Relaxed point defects in SrAl2O4 (P21)

Each is one defect in a periodic cell, named by the atoms that it adds and removes. Nearby atoms may have rearranged, and its site needn't be the most stable one. Unless it was free, the lattice is the bulk crystal's, which may come from another functional.

One interstitial Ni atom (Al24NiO48Sr12), relaxed in r2SCAN with the lattice free:
85
Lattice="0.02 8.8007 -0.0159 4.701 17.5967 8.4168 10.911 8.8406 -8.4957" pbc="T T T"
O 10.53 15.201 -7.331
Al 9.319 10.273 -6.871
O 10.294 11.735 -6.758
O 10.257 17.745 -6.196
Al 9.664 16.092 -6.087
Al 11.767 20.528 -5.78
Ni 11.443 14.415 -4.712
O 10.086 15.663 -4.376
Sr 12.057 17.594 -4.436
Sr 6.803 8.715 -4.324
O 11.258 20.054 -4.161
O 6.132 11.221 -4.104
Sr 9.122 12.979 -4.052
O 3.575 8.809 -2.77
O 8.794 17.611 -2.798
O 13.984 26.453 -2.822
Al 4.336 7.236 -2.705
Al 9.542 16.035 -2.715
Al 11.693 20.468 -2.508
Al 6.489 11.625 -2.429
O 3.237 5.941 -2.28
O 8.402 14.758 -2.343
O 13.441 20.46 -2.288
O 11.037 22.079 -2.258
O 13.653 23.575 -2.262
O 3.055 2.822 -2.247
O 5.885 13.265 -2.244
O 8.227 11.587 -2.138
O 5.831 16.077 -1.753
Al 14.293 27.801 -1.756
Al 3.874 10.15 -1.69
Al 9.114 18.921 -1.682
Al 12.017 23.421 -1.652
O 11.01 24.864 -1.74
Al 6.815 14.625 -1.621
O 10.82 19.337 -1.492
O 5.584 10.519 -1.438
Sr 14.623 30.834 -0.363
Sr 4.178 13.199 -0.27
Sr 9.425 22.015 -0.256
O 3.321 9.774 -0.074
O 8.621 18.45 -0.07
O 13.794 27.373 -0.127
O 1.821 5.276 0.014
O 7.111 14.173 0.05
O 12.252 22.924 0.028
Sr 0.99 8.819 0.209
Sr 6.248 17.578 0.246
Sr 11.455 26.399 0.215
O 4.858 14.967 1.397
O 10.034 23.775 1.414
Al 1.291 5.868 1.58
Al 3.598 10.245 1.594
Al 8.815 18.996 1.592
Al 11.738 23.364 1.644
O 4.595 11.696 1.724
Al 6.554 14.557 1.668
O 9.775 20.465 1.728
O 2.209 7.332 1.975
O 7.369 16.021 2.245
O 4.571 17.708 2.227
O 7.197 19.138 2.219
O 12.591 24.816 2.198
O 12.411 27.972 2.214
O 2.006 10.432 2.29
O 9.778 26.485 2.265
Al 3.928 16.076 2.376
Al 9.136 24.858 2.45
O 1.676 13.279 2.719
Al 6.101 20.43 2.659
O 6.863 22.007 2.724
Al 11.28 29.229 2.655
O 11.999 30.819 2.713
O 4.234 15.619 4.047
Sr 6.25 17.518 4.13
O 9.579 24.405 4.09
Sr 3.643 13.122 4.3
O 5.582 20.001 4.287
Sr 8.849 21.928 4.289
Al 3.807 16.025 5.713
Al 6.01 20.454 5.929
O 5.384 22.087 6.094
O 5.37 24.893 6.565
Al 6.313 23.419 6.765
O 5.088 19.375 6.951
